Relaxed structures: Fm-3m LaN(100) on Pm-3m LaAlO3(100)

4 cells of LaN(100) on 4 of LaAlO3(100), with [01-1] along [010]; the film is strained by +0.9% and +0.9% in the plane and −0.3% along its normal. The learned potential PET-MAD placed the film on the substrate, for up to three pairs of terminations. DFT then relaxed up to 6 Å on each side of the interface, with the rest of the substrate held and the rest of the film rigid, and the same atoms of each slab alone.

The interface (20 Al, 56 La, 36 N and 60 O atoms), relaxed in r2SCAN+rVV10:
172
Lattice="7.5497 0 0 0 7.5497 0 0 0 56" pbc="T T F"
O 5.663 3.775 7.479
O 1.887 1.883 8.784
La 3.934 3.773 8.772
La 7.397 3.777 8.77
O 1.878 5.673 8.785
O 5.656 1.515 8.933
O 5.662 6.032 8.934
La 3.807 -0.001 9.052
La 7.521 7.549 9.052
O 5.663 3.773 10.564
Al 1.887 1.929 10.715
Al 1.886 5.62 10.716
O 1.889 0 10.75
O 0 1.873 10.765
O 3.774 1.874 10.768
Al 5.662 1.863 10.794
O 1.887 3.775 10.85
O 0 5.674 10.77
O 3.774 5.673 10.766
Al 5.662 5.685 10.795
O 5.662 7.548 11.056
La 0.033 0.003 12.688
La 3.739 0.002 12.687
O 1.886 1.855 12.664
O 5.664 2.01 12.666
La 0.015 3.777 12.657
La 3.756 3.777 12.656
O 5.661 5.537 12.665
O 1.888 5.694 12.664
O 1.887 0 14.553
O 5.662 0 14.553
O 0 1.887 14.553
Al 1.887 1.887 14.553
O 3.775 1.887 14.553
Al 5.662 1.887 14.553
O 1.887 3.775 14.553
O 5.662 3.775 14.553
O 0 5.662 14.553
Al 1.887 5.662 14.553
O 3.775 5.662 14.553
Al 5.662 5.662 14.553
La 0 0 16.44
La 3.775 0 16.44
O 1.887 1.887 16.44
O 5.662 1.887 16.44
La 0 3.775 16.44
La 3.775 3.775 16.44
O 1.887 5.662 16.44
O 5.662 5.662 16.44
O 1.887 0 18.328
O 5.662 0 18.328
O 0 1.887 18.328
Al 1.887 1.887 18.328
O 3.775 1.887 18.328
Al 5.662 1.887 18.328
O 1.887 3.775 18.328
O 5.662 3.775 18.328
O 0 5.662 18.328
Al 1.887 5.662 18.328
O 3.775 5.662 18.328
Al 5.662 5.662 18.328
La 0 0 20.215
La 3.775 0 20.215
O 1.887 1.887 20.215
O 5.662 1.887 20.215
La 0 3.775 20.215
La 3.775 3.775 20.215
O 1.887 5.662 20.215
O 5.662 5.662 20.215
O 5.661 3.775 22.01
O 1.887 0 22.067
Al 1.888 1.875 22.094
O 3.78 1.874 22.102
Al 5.662 1.915 22.129
O 7.545 1.877 22.102
O 1.889 3.775 22.105
Al 5.662 5.634 22.129
Al 1.888 5.675 22.094
O 3.78 5.676 22.102
O 7.545 5.674 22.102
O 5.664 0 22.249
La 0.055 0 23.998
La 3.72 0 23.997
O 1.888 1.85 23.976
La 0.068 3.775 23.962
La 3.708 3.775 23.962
O 1.888 5.701 23.976
O 5.663 2.134 24.068
O 5.663 5.417 24.068
O 5.662 0.001 25.73
O 1.888 0.001 25.82
O 3.81 1.969 25.816
O 7.515 1.968 25.817
O 1.888 3.775 25.818
O 3.811 5.582 25.817
O 7.515 5.582 25.817
Al 5.663 1.764 25.949
Al 5.663 5.787 25.949
Al 1.888 1.909 25.959
Al 1.888 5.641 25.959
La 0.064 0.001 27.776
La 3.712 0.001 27.776
La 0.038 3.776 27.797
La 3.738 3.776 27.797
N 5.663 2.039 27.861
N 5.663 5.513 27.862
N 1.888 1.837 27.965
N 1.888 5.715 27.965
N 3.816 0.006 30.318
N 7.505 0.006 30.318
La 1.89 1.892 30.398
La 5.664 1.884 30.365
N 0.018 3.781 30.37
N 3.754 3.781 30.37
La 1.89 5.655 30.398
La 5.664 5.664 30.365
La 0.001 0.001 33.023
La 3.776 0.001 33.023
N 1.889 1.888 33.023
N 5.664 1.888 33.023
La 0.001 3.776 33.023
La 3.776 3.776 33.023
N 1.889 5.663 33.023
N 5.664 5.663 33.023
N 0.001 0.001 35.66
N 3.776 0.001 35.66
La 1.889 1.888 35.66
La 5.664 1.888 35.66
N 0.001 3.776 35.66
N 3.776 3.776 35.66
La 1.889 5.663 35.66
La 5.664 5.663 35.66
La 0.001 0.001 38.296
La 3.776 0.001 38.296
N 1.889 1.888 38.296
N 5.664 1.888 38.296
La 0.001 3.776 38.296
La 3.776 3.776 38.296
N 1.889 5.663 38.296
N 5.664 5.663 38.296
N 0.001 0.001 40.933
N 3.776 0.001 40.933
La 1.889 1.888 40.933
La 5.664 1.888 40.933
N 0.001 3.776 40.933
N 3.776 3.776 40.933
La 1.889 5.663 40.933
La 5.664 5.663 40.933
La 0.001 0.001 43.57
La 3.776 0.001 43.57
N 1.889 1.888 43.57
N 5.664 1.888 43.57
La 0.001 3.776 43.57
La 3.776 3.776 43.57
N 1.889 5.663 43.57
N 5.664 5.663 43.57
N 3.771 0.003 46.231
N 7.546 0.003 46.231
La 1.893 1.889 46.151
La 5.667 1.889 46.151
N 3.771 3.778 46.231
N 7.546 3.778 46.231
La 1.893 5.664 46.151
La 5.667 5.664 46.151
N 1.881 1.873 48.57
N 5.655 1.873 48.57
N 1.881 5.647 48.57
N 5.655 5.647 48.57
La 0.004 0.003 48.657
La 3.779 0.003 48.657
La 0.004 3.778 48.657
La 3.779 3.778 48.657

The strained slab of Fm-3m LaN(100) alone (36 La and 36 N atoms), relaxed in r2SCAN+rVV10:
72
Lattice="7.5497 0 0 0 7.5497 0 0 0 34.56" pbc="T T F"
La 0.005 0.081 6.809
La 3.779 0.081 6.809
La 0.004 3.856 6.809
La 3.778 3.856 6.809
N 1.891 1.696 6.955
N 5.665 1.696 6.955
N 1.89 5.471 6.955
N 5.665 5.47 6.955
N 0.004 0.026 9.268
N 3.778 0.026 9.268
N 0.003 3.801 9.268
N 3.778 3.801 9.268
La 1.892 1.917 9.35
La 5.667 1.917 9.35
La 1.892 5.691 9.35
La 5.666 5.691 9.35
La 0.004 0.007 12.007
La 3.779 0.007 12.007
N 1.892 1.894 12.007
N 5.666 1.894 12.007
La 0.004 3.781 12.007
La 3.779 3.781 12.007
N 1.892 5.669 12.007
N 5.666 5.669 12.007
N 0.004 0.007 14.644
N 3.779 0.007 14.644
La 1.892 1.894 14.644
La 5.666 1.894 14.644
N 0.004 3.781 14.644
N 3.779 3.781 14.644
La 1.892 5.669 14.644
La 5.666 5.669 14.644
La 0.004 0.007 17.281
La 3.779 0.007 17.281
N 1.892 1.894 17.281
N 5.666 1.894 17.281
La 0.004 3.781 17.281
La 3.779 3.781 17.281
N 1.892 5.669 17.281
N 5.666 5.669 17.281
N 0.004 0.007 19.917
N 3.779 0.007 19.917
La 1.892 1.894 19.917
La 5.666 1.894 19.917
N 0.004 3.781 19.917
N 3.779 3.781 19.917
La 1.892 5.669 19.917
La 5.666 5.669 19.917
La 0.004 0.007 22.554
La 3.779 0.007 22.554
N 1.892 1.894 22.554
N 5.666 1.894 22.554
La 0.004 3.781 22.554
La 3.779 3.781 22.554
N 1.892 5.669 22.554
N 5.666 5.669 22.554
La 1.895 1.895 25.135
La 5.67 1.895 25.135
La 1.895 5.67 25.135
La 5.67 5.67 25.135
N 3.774 0.009 25.216
N 7.548 0.009 25.216
N 3.774 3.784 25.216
N 7.548 3.784 25.216
La 0.007 0.009 27.642
La 3.781 0.009 27.642
N 1.883 1.879 27.554
N 5.658 1.879 27.554
La 0.007 3.784 27.642
La 3.781 3.784 27.642
N 1.883 5.653 27.554
N 5.658 5.653 27.554

The interface (20 Al, 56 La, 36 N and 60 O atoms), relaxed in r2SCAN+rVV10:
172
Lattice="7.5497 0 0 0 7.5497 0 0 0 53.76" pbc="T T F"
O 0.111 2.016 6.712
O 3.663 2.019 6.71
O 0.109 5.532 6.712
O 3.662 5.53 6.711
O 5.662 7.549 6.723
Al 5.663 1.917 6.766
O 5.663 3.774 6.812
Al 5.663 5.633 6.766
Al 1.887 1.713 6.871
Al 1.886 5.838 6.872
O 1.888 0 7.001
La 3.849 0.001 8.592
La 7.475 0.002 8.592
O 5.661 1.831 8.608
O 1.887 2.134 8.615
La 3.841 3.777 8.586
La 7.483 3.776 8.587
O 1.887 5.41 8.614
O 5.661 5.715 8.608
O 1.886 7.548 10.381
Al 1.888 1.913 10.498
O 3.782 1.868 10.496
Al 5.662 1.879 10.517
O 7.543 1.874 10.496
O 5.661 3.774 10.466
Al 1.888 5.634 10.498
O 3.781 5.678 10.495
Al 5.662 5.668 10.516
O 7.543 5.672 10.496
O 5.666 7.549 10.526
O 1.892 3.774 10.632
La 0 0 12.379
La 3.775 0 12.379
O 1.887 1.887 12.379
O 5.662 1.887 12.379
La 0 3.775 12.379
La 3.775 3.775 12.379
O 1.887 5.662 12.379
O 5.662 5.662 12.379
O 1.887 0 14.266
O 5.662 0 14.266
O 0 1.887 14.266
Al 1.887 1.887 14.266
O 3.775 1.887 14.266
Al 5.662 1.887 14.266
O 1.887 3.775 14.266
O 5.662 3.775 14.266
O 0 5.662 14.266
Al 1.887 5.662 14.266
O 3.775 5.662 14.266
Al 5.662 5.662 14.266
La 0 0 16.154
La 3.775 0 16.154
O 1.887 1.887 16.154
O 5.662 1.887 16.154
La 0 3.775 16.154
La 3.775 3.775 16.154
O 1.887 5.662 16.154
O 5.662 5.662 16.154
O 1.887 0 18.041
O 5.662 0 18.041
O 0 1.887 18.041
Al 1.887 1.887 18.041
O 3.775 1.887 18.041
Al 5.662 1.887 18.041
O 1.887 3.775 18.041
O 5.662 3.775 18.041
O 0 5.662 18.041
Al 1.887 5.662 18.041
O 3.775 5.662 18.041
Al 5.662 5.662 18.041
La 3.787 0 19.921
La 7.538 0 19.921
O 5.662 1.854 19.938
O 1.887 1.982 19.934
La 0.005 3.775 19.928
La 3.77 3.775 19.928
O 1.887 5.568 19.934
O 5.662 5.696 19.938
O 1.888 0 21.581
Al 1.887 1.857 21.823
O 3.778 1.902 21.84
Al 5.662 1.901 21.842
O 7.545 1.902 21.839
O 5.663 3.775 21.764
O 3.779 5.648 21.84
Al 5.662 5.649 21.842
O 7.546 5.648 21.84
Al 1.887 5.693 21.823
O 5.662 0 21.865
O 1.888 3.775 21.958
La 0.015 0 23.658
La 3.76 0 23.658
O 1.887 1.549 23.723
La 0.021 3.775 23.68
La 3.756 3.775 23.679
O 1.887 6.002 23.724
O 5.662 1.954 23.833
O 5.662 5.598 23.833
O 1.889 3.774 24.943
N 0.082 0.003 26.154
N 3.693 0.003 26.152
La 1.889 1.884 26.313
La 1.889 5.665 26.313
La 5.664 1.933 26.399
La 5.664 5.619 26.398
N 4.066 3.778 26.511
N 7.259 3.778 26.509
N 1.883 1.913 28.945
N 1.884 5.659 28.947
N 5.659 1.795 28.998
La 0.018 3.772 28.956
La 3.763 3.772 28.957
N 5.658 5.776 28.998
La 3.788 7.547 28.984
La 7.542 7.547 28.984
N 0.001 0 31.59
N 3.776 0 31.59
La 1.889 1.888 31.59
La 5.664 1.888 31.59
N 0.001 3.775 31.59
N 3.776 3.775 31.59
La 1.889 5.663 31.59
La 5.664 5.663 31.59
La 0.001 0 34.226
La 3.776 0 34.226
N 1.889 1.888 34.226
N 5.664 1.888 34.226
La 0.001 3.775 34.226
La 3.776 3.775 34.226
N 1.889 5.663 34.226
N 5.664 5.663 34.226
N 0.001 0 36.863
N 3.776 0 36.863
La 1.889 1.888 36.863
La 5.664 1.888 36.863
N 0.001 3.775 36.863
N 3.776 3.775 36.863
La 1.889 5.663 36.863
La 5.664 5.663 36.863
La 0.001 0 39.5
La 3.776 0 39.5
N 1.889 1.888 39.5
N 5.664 1.888 39.5
La 0.001 3.775 39.5
La 3.776 3.775 39.5
N 1.889 5.663 39.5
N 5.664 5.663 39.5
N 0.001 0 42.136
N 3.776 0 42.136
La 1.889 1.888 42.136
La 5.664 1.888 42.136
N 0.001 3.775 42.136
N 3.776 3.775 42.136
La 1.889 5.663 42.136
La 5.664 5.663 42.136
La 0.005 0.001 44.717
La 3.78 0.001 44.717
La 0.005 3.776 44.717
La 3.78 3.776 44.717
N 1.883 1.89 44.798
N 5.658 1.89 44.798
N 1.883 5.665 44.798
N 5.658 5.665 44.798
N 3.768 3.76 47.136
N 7.543 3.76 47.136
N 3.768 7.535 47.136
N 7.543 7.535 47.136
La 1.891 1.891 47.224
La 5.666 1.891 47.224
La 1.891 5.665 47.224
La 5.666 5.665 47.224
